Relaxed structures: I41/amd YSi2(103) on I4/mmm HfH2(101)

3 cells of YSi2(103) on 12 of HfH2(101), with [31-1] along [11-1]; the film is strained by +1.7% and +0.8% in the plane and −1.0% along its normal. The learned potential PET-MAD placed the film on the substrate, for up to three pairs of terminations. DFT then relaxed up to 6 Å on each side of the interface, with the rest of the substrate held and the rest of the film rigid, and the same atoms of each slab alone.

The interface (96 H, 48 Hf, 48 Si and 24 Y atoms), relaxed in r2SCAN+rVV10:
216
Lattice="-9.7646 0 0 2.4509 -11.7026 0 0 0 35.84" pbc="T T F"
H -6.324 -10.287 6.843
H -3.069 -10.287 6.843
H 0.186 -10.287 6.843
H -7.751 -7.361 6.843
H -4.496 -7.361 6.843
H -1.241 -7.361 6.843
H -5.922 -4.435 6.843
H -2.667 -4.435 6.843
H 0.588 -4.435 6.843
H -7.349 -1.51 6.843
H -4.094 -1.51 6.843
H -0.839 -1.51 6.843
Hf -4.669 -9.292 7.654
Hf -1.414 -9.292 7.654
Hf 1.841 -9.292 7.654
Hf -6.096 -6.366 7.654
Hf -2.841 -6.366 7.654
Hf 0.414 -6.366 7.654
Hf -7.522 -3.441 7.654
Hf -4.267 -3.441 7.654
Hf -1.012 -3.441 7.654
Hf -8.949 -0.515 7.654
Hf -5.694 -0.515 7.654
Hf -2.439 -0.515 7.654
H -4.889 -11.191 8.34
H -1.634 -11.191 8.34
H 1.621 -11.191 8.34
H -6.315 -8.266 8.34
H -3.06 -8.266 8.34
H 0.194 -8.266 8.34
H -7.742 -5.34 8.34
H -4.487 -5.34 8.34
H -1.232 -5.34 8.34
H -9.168 -2.415 8.34
H -5.913 -2.415 8.34
H -2.658 -2.415 8.34
H -4.9 -9.146 9.671
H -1.645 -9.146 9.671
H 1.609 -9.146 9.671
H -6.327 -6.221 9.671
H -3.072 -6.221 9.671
H 0.183 -6.221 9.671
H -7.753 -3.295 9.671
H -4.498 -3.295 9.671
H -1.243 -3.295 9.671
H -9.18 -0.369 9.671
H -5.925 -0.369 9.671
H -2.67 -0.369 9.671
Hf -5.103 -11.054 10.407
Hf -1.848 -11.054 10.407
Hf 1.407 -11.054 10.407
Hf -6.529 -8.129 10.407
Hf -3.275 -8.129 10.407
Hf -0.02 -8.129 10.407
Hf -7.956 -5.203 10.407
Hf -4.701 -5.203 10.407
Hf -1.446 -5.203 10.407
Hf -6.128 -2.277 10.407
Hf -2.873 -2.277 10.407
Hf 0.382 -2.277 10.407
H -6.726 -10.038 11.076
H -3.471 -10.038 11.076
H -0.216 -10.038 11.076
H -8.152 -7.113 11.076
H -4.897 -7.113 11.076
H -1.643 -7.113 11.076
H -6.324 -4.187 11.076
H -3.069 -4.187 11.076
H 0.186 -4.187 11.076
H -7.75 -1.261 11.076
H -4.495 -1.261 11.076
H -1.241 -1.261 11.076
H -2.034 -10.932 12.44
H -3.471 -8.02 12.428
H -0.163 -8.025 12.439
H -4.921 -5.109 12.437
H -1.636 -5.084 12.41
H -3.07 -2.131 12.422
H 0.19 -2.148 12.434
H -5.311 -10.935 12.453
H 1.245 -10.914 12.459
H -6.729 -8.069 12.46
H -8.135 -5.121 12.456
H -6.345 -2.154 12.453
Hf -3.313 -4.049 13.046
Hf -3.698 -9.92 13.124
Hf -0.387 -9.92 13.133
Hf -5.15 -7.017 13.112
Hf -1.817 -7 13.066
Hf -6.542 -4.067 13.123
Hf 0.003 -4.064 13.061
Hf -4.726 -1.137 13.122
Hf -1.435 -1.102 13.109
Hf -6.923 -9.947 13.24
Hf 1.458 -7.026 13.172
Hf -7.988 -1.117 13.15
H -2.01 -8.926 13.75
H -3.448 -5.997 13.66
H -1.613 -3.064 13.667
H -0.151 -6 13.769
H -8.135 -3.064 13.812
H -4.897 -3.071 13.835
H -6.326 -0.145 13.841
H -3.046 -0.131 13.808
H -5.278 -8.92 13.902
H -6.695 -5.984 13.904
H -9.58 -0.153 13.916
H 1.25 -8.934 13.95
H -1.821 -6.95 15.049
H -0.026 -4.053 15.009
H -3.756 -9.86 15.149
H -3.364 -4.011 15.07
H -4.807 -1.15 15.124
H -0.44 -9.911 15.156
H -5.218 -7.001 15.175
H 1.433 -6.986 15.226
H -6.611 -3.971 15.175
H -1.515 -1.105 15.166
H -7.032 -9.932 15.307
H -8.095 -1.019 15.25
Hf -3.471 -5.996 15.671
Hf -1.652 -3.12 15.66
Hf -2.05 -8.833 15.802
Hf -0.187 -5.921 15.824
H -5.082 -4.959 15.759
Hf -3.185 -0.192 15.85
Hf -8.23 -2.987 15.906
Hf -6.367 -0.055 15.925
Hf -4.972 -3.03 15.999
Hf -5.369 -8.906 16.066
Hf 1.122 -8.891 16.127
H -3.671 -7.845 16.128
Hf -6.699 -5.913 16.122
H -8.299 -4.903 16.123
H -0.124 -2.061 16.163
H -1.861 -5.041 16.275
Hf -9.713 -0.128 16.326
H -2.197 -10.738 16.356
H -6.599 -2.019 16.371
H -3.151 -2.177 16.515
H 0.753 -10.846 16.639
H -0.508 -7.796 16.566
H -5.476 -10.884 16.729
H -6.883 -7.82 16.665
Si -4.408 -5.027 17.93
Si -0.245 -4.006 17.925
Si -3.479 -9.065 18.014
Si -4.988 -1.059 17.965
Si -8.431 -5.923 18.326
Si -7.237 -9.808 18.364
Si -8.824 -1.967 18.447
Y -1.773 -6.608 18.725
Y -0.868 -10.429 18.77
Y -2.607 -2.554 18.766
Si -0.565 -0.267 19.14
Si 0.981 -8.145 19.153
Y -5.658 -7.4 19.33
Y -6.49 -3.528 19.277
Y -4.805 -11.31 19.429
Si -3.063 -8.885 20.245
Si -3.794 -4.939 20.164
Si -4.661 -1.045 20.256
Si -1.476 -4.452 20.725
Si -0.787 -8.413 20.782
Si -2.361 -0.538 20.785
Y 1.789 -9.908 21.539
Si -5.698 -5.344 21.528
Si -4.914 -9.258 21.617
Y 0.904 -6.052 21.554
Y 0.113 -2.066 21.553
Si -6.521 -1.472 21.626
Si -5.438 -11.415 22.349
Si -6.279 -7.475 22.307
Si -7.148 -3.636 22.258
Y -2.297 -10.739 22.404
Y -3.128 -6.818 22.375
Y -3.911 -2.946 22.363
Si -0.538 -8.359 23.101
Si -1.355 -4.458 23.101
Si -2.172 -0.558 23.101
Si -8.103 -7.867 23.816
Si -8.92 -3.966 23.816
Si -9.737 -0.065 23.816
Y -5.468 -9.366 24.536
Y -6.285 -5.465 24.536
Y -7.102 -1.564 24.536
Si -2.324 -8.712 24.592
Si -3.141 -4.811 24.592
Si -3.958 -0.91 24.592
Si -2.88 -10.864 25.305
Y 0.254 -10.215 25.332
Si -3.697 -6.963 25.305
Y -0.563 -6.314 25.332
Si -4.514 -3.062 25.305
Y -1.38 -2.413 25.332
Si -7.706 -7.804 26.082
Si -8.523 -3.903 26.082
Si -9.34 -0.002 26.082
Si -4.637 -11.232 26.81
Si -5.454 -7.331 26.81
Si -6.271 -3.431 26.81
Y -2.854 -8.821 27.642
Y -3.671 -4.92 27.642
Y -4.488 -1.02 27.642
Si 0.372 -8.151 27.725
Si -0.445 -4.25 27.725
Si -1.262 -0.349 27.725
Y -6.737 -9.633 28.231
Y -7.554 -5.733 28.231
Y -8.371 -1.832 28.231
Si -0.221 -10.312 28.486
Si -1.038 -6.411 28.486
Si -1.854 -2.51 28.486
Si -4.292 -11.159 29.068
Si -5.109 -7.258 29.068
Si -5.926 -3.357 29.068

The strained slab of I41/amd YSi2(103) alone (48 Si and 24 Y atoms), relaxed in r2SCAN+rVV10:
72
Lattice="-9.7646 0 0 2.4509 -11.7026 0 0 0 25.6" pbc="T T F"
Si -3.488 -8.964 7.212
Si -4.305 -5.063 7.212
Si -5.122 -1.163 7.212
Si -7.519 -9.801 7.756
Si -8.336 -5.9 7.756
Si -9.153 -2 7.756
Y -1.046 -10.482 8.055
Y -1.862 -6.581 8.054
Y -2.679 -2.68 8.054
Si 0.779 -8.069 8.425
Si -0.038 -4.168 8.424
Si -0.855 -0.268 8.424
Y -4.922 -11.303 8.652
Y -5.739 -7.402 8.652
Y -6.556 -3.501 8.652
Si -3.113 -8.885 9.46
Si -3.93 -4.984 9.46
Si -4.747 -1.083 9.46
Si -0.844 -8.406 10.151
Si -1.661 -4.505 10.151
Si -2.478 -0.605 10.152
Y 1.699 -9.906 10.925
Si -4.901 -9.264 10.94
Y 0.882 -6.005 10.925
Si -5.718 -5.364 10.94
Y 0.065 -2.104 10.925
Si -6.535 -1.463 10.94
Si -5.505 -11.419 11.639
Si -6.322 -7.518 11.639
Si -7.139 -3.617 11.639
Y -2.323 -10.748 11.73
Y -3.14 -6.847 11.73
Y -3.957 -2.947 11.73
Si -0.557 -8.354 12.458
Si -1.374 -4.453 12.458
Si -2.191 -0.552 12.458
Si 1.643 -7.861 13.173
Si 0.826 -3.961 13.173
Si 0.009 -0.06 13.173
Y -5.487 -9.36 13.893
Si -2.343 -8.706 13.949
Y -6.304 -5.459 13.893
Si -3.16 -4.806 13.949
Y -7.121 -1.558 13.893
Si -3.977 -0.905 13.949
Si -2.899 -10.858 14.662
Y 0.235 -10.209 14.69
Si -3.716 -6.957 14.662
Y -0.582 -6.308 14.69
Si -4.533 -3.056 14.662
Y -1.399 -2.407 14.69
Si -6.908 -11.699 15.439
Si -7.725 -7.798 15.439
Si -8.542 -3.897 15.439
Si -4.656 -11.227 16.167
Si -5.473 -7.326 16.167
Si -6.29 -3.425 16.167
Y -2.873 -8.816 16.999
Y -3.69 -4.915 16.999
Y -4.507 -1.014 16.999
Si 0.353 -8.145 17.082
Si -0.464 -4.245 17.082
Si -1.281 -0.344 17.082
Y -6.756 -9.628 17.589
Y -7.573 -5.727 17.589
Y -8.39 -1.826 17.589
Si -0.239 -10.306 17.843
Si -1.056 -6.406 17.843
Si -1.873 -2.505 17.843
Si -4.311 -11.153 18.425
Si -5.128 -7.252 18.425
Si -5.945 -3.352 18.425
